Relaxed structures: P-3m1 TiS2(0001) on I4/mcm TlSe(110)

4 cells of TiS2(0001) on 1 of TlSe(110), with [2-1-10] along [1-1-1]; the film is strained by +3.1% and −3.8% in the plane and +0.6% along its normal. The learned potential PET-MAD placed the film on the substrate, for up to three pairs of terminations. DFT then relaxed up to 6 Å on each side of the interface, with the rest of the substrate held and the rest of the film rigid, and the same atoms of each slab alone.

The interface (32 S, 16 Se, 16 Ti and 16 Tl atoms), relaxed in r2SCAN+rVV10:
80
Lattice="6.6879 0 0 -2.9837 5.9855 0 0 0 60.48" pbc="T T F"
Tl 2.736 4.391 7.832
Se 4.293 1.482 8.3
Tl 3.198 0.107 10.318
Tl -1.359 2.881 10.328
Se 1.211 3.537 10.4
Se -2.357 5.426 10.363
Se 4.264 1.488 12.381
Tl 0.926 1.496 13.241
Tl 2.778 4.489 13.241
Se -0.566 4.489 14.04
Tl 3.344 0 16.084
Se 6.008 0.42 16.084
Se 2.532 2.572 16.084
Tl -1.492 2.993 16.084
Se -0.566 4.489 18.129
Tl 0.926 1.496 18.928
Tl 2.778 4.489 18.928
Se 4.27 1.496 19.727
Tl 3.344 0 21.771
Tl -1.492 2.993 21.771
Se 1.173 3.413 21.771
Se -2.304 5.565 21.771
Se 4.27 1.496 23.816
Tl 2.785 4.5 24.638
Tl 0.935 1.51 24.672
Se -0.567 4.491 25.41
Se 6.041 0.51 27.413
Se 2.507 2.484 27.438
Tl 5.1 3.085 27.5
Tl 0.462 5.901 27.491
Se -0.535 4.483 29.503
Tl 0.901 1.473 29.991
S -0.871 2.517 32.58
S 2.481 2.528 32.578
S -2.364 5.509 32.589
S 0.98 5.522 32.577
Ti 2.341 0.521 34.014
Ti 5.67 0.534 34.018
Ti 0.842 3.519 33.994
Ti 4.187 3.539 34.007
S 0.701 1.557 35.405
S 4.042 1.551 35.413
S -0.788 4.543 35.409
S 2.553 4.538 35.41
S -0.957 2.578 38.333
S 2.387 2.578 38.333
S -2.449 5.571 38.333
S 0.895 5.571 38.333
Ti 2.248 0.594 39.744
Ti 5.592 0.594 39.744
Ti 0.756 3.587 39.744
Ti 4.1 3.587 39.744
S 0.616 1.605 41.156
S 3.96 1.605 41.156
S -0.875 4.597 41.156
S 2.469 4.597 41.156
S -0.957 2.578 44.091
S 2.387 2.578 44.091
S -2.449 5.571 44.091
S 0.895 5.571 44.091
Ti 2.248 0.594 45.502
Ti 5.592 0.594 45.502
Ti 0.756 3.587 45.502
Ti 4.1 3.587 45.502
S 0.616 1.605 46.914
S 3.96 1.605 46.914
S -0.875 4.597 46.914
S 2.469 4.597 46.914
S -1.045 2.629 49.832
S 2.299 2.629 49.832
S -2.537 5.622 49.832
S 0.807 5.622 49.832
Ti 2.154 0.638 51.24
Ti 5.498 0.638 51.24
Ti 0.662 3.631 51.24
Ti 4.006 3.631 51.24
S 0.522 1.658 52.656
S 3.866 1.658 52.656
S -0.97 4.651 52.656
S 2.374 4.651 52.656

The slab of I4/mcm TlSe(110) alone (16 Se and 16 Tl atoms), relaxed in r2SCAN+rVV10:
32
Lattice="6.6879 0 0 -2.9837 5.9855 0 0 0 35.84" pbc="T T F"
Tl 2.736 4.391 6.823
Se 4.293 1.482 7.291
Tl 3.198 0.107 9.309
Tl -1.359 2.881 9.318
Se 1.211 3.537 9.391
Se -2.357 5.426 9.354
Se 4.264 1.488 11.372
Tl 0.926 1.496 12.231
Tl 2.778 4.489 12.231
Se -0.566 4.489 13.03
Tl 3.344 0 15.075
Se 6.008 0.42 15.075
Se 2.532 2.572 15.075
Tl -1.492 2.993 15.075
Se -0.566 4.489 17.119
Tl 0.926 1.496 17.918
Tl 2.778 4.489 17.918
Se 4.27 1.496 18.717
Tl 3.344 0 20.762
Tl -1.492 2.993 20.762
Se 1.173 3.413 20.762
Se -2.304 5.565 20.762
Se 4.27 1.496 22.806
Tl 0.926 1.497 23.641
Tl 2.775 4.487 23.567
Se -0.572 4.487 24.43
Se 6.048 0.538 26.458
Se 2.485 2.451 26.475
Tl 5.069 3.097 26.495
Tl 0.479 5.88 26.488
Se -0.561 4.486 28.515
Tl 0.913 1.46 28.976

The strained slab of P-3m1 TiS2(0001) alone (32 S and 16 Ti atoms), relaxed in r2SCAN+rVV10:
48
Lattice="6.6879 0 0 -2.9837 5.9855 0 0 0 33.6" pbc="T T F"
S -0.865 2.515 6.767
S 2.479 2.515 6.767
S -2.356 5.507 6.767
S 0.988 5.507 6.767
Ti 2.34 0.533 8.181
Ti 5.684 0.533 8.181
Ti 0.848 3.526 8.181
Ti 4.192 3.526 8.181
S 0.703 1.545 9.59
S 4.048 1.545 9.59
S -0.788 4.537 9.59
S 2.556 4.537 9.59
S -0.954 2.576 12.51
S 2.39 2.576 12.51
S -2.446 5.568 12.51
S 0.898 5.568 12.51
Ti 2.251 0.592 13.921
Ti 5.595 0.592 13.921
Ti 0.759 3.585 13.921
Ti 4.103 3.585 13.921
S 0.62 1.602 15.332
S 3.964 1.602 15.332
S -0.872 4.595 15.332
S 2.472 4.595 15.332
S -0.954 2.576 18.268
S 2.39 2.576 18.268
S -2.446 5.568 18.268
S 0.898 5.568 18.268
Ti 2.251 0.592 19.679
Ti 5.595 0.592 19.679
Ti 0.759 3.585 19.679
Ti 4.103 3.585 19.679
S 0.62 1.602 21.091
S 3.964 1.602 21.091
S -0.872 4.595 21.091
S 2.472 4.595 21.091
S -1.042 2.627 24.009
S 2.302 2.627 24.009
S -2.534 5.62 24.009
S 0.81 5.62 24.009
Ti 2.157 0.635 25.417
Ti 5.501 0.635 25.417
Ti 0.665 3.628 25.417
Ti 4.009 3.628 25.417
S 0.525 1.656 26.833
S 3.869 1.656 26.833
S -0.967 4.649 26.833
S 2.377 4.649 26.833
